Relaxed crystal structures

HfZrO4 (Pban), relaxed in r2SCAN:
{"group": "Pban", "origin": 1, "cell": {"a": 5.215, "b": 5.076, "c": 5.075}, "sites": [["Zr", "2a", 0, 0, 0], ["Hf", "2c", 0.5, 0, 0.5], ["O", "8m", 0.3035, 0.2467, 0.2506]]}

LaTaO4 (P21/c), relaxed in HSEsol:
{"group": "P2_1/c", "cell": {"a": 7.597, "b": 5.518, "c": 7.755, "beta": 101.1}, "sites": [["La", "4e", 0.3459, 0.7727, 0.098], ["Ta", "4e", 0.1671, 0.2665, 0.3034], ["O", "4e", 0.1681, 0.1633, 0.0531], ["O", "4e", 0.0537, 0.584, 0.2081], ["O", "4e", 0.3813, 0.4844, 0.3323], ["O", "4e", 0.336, 0.0109, 0.3636]]}
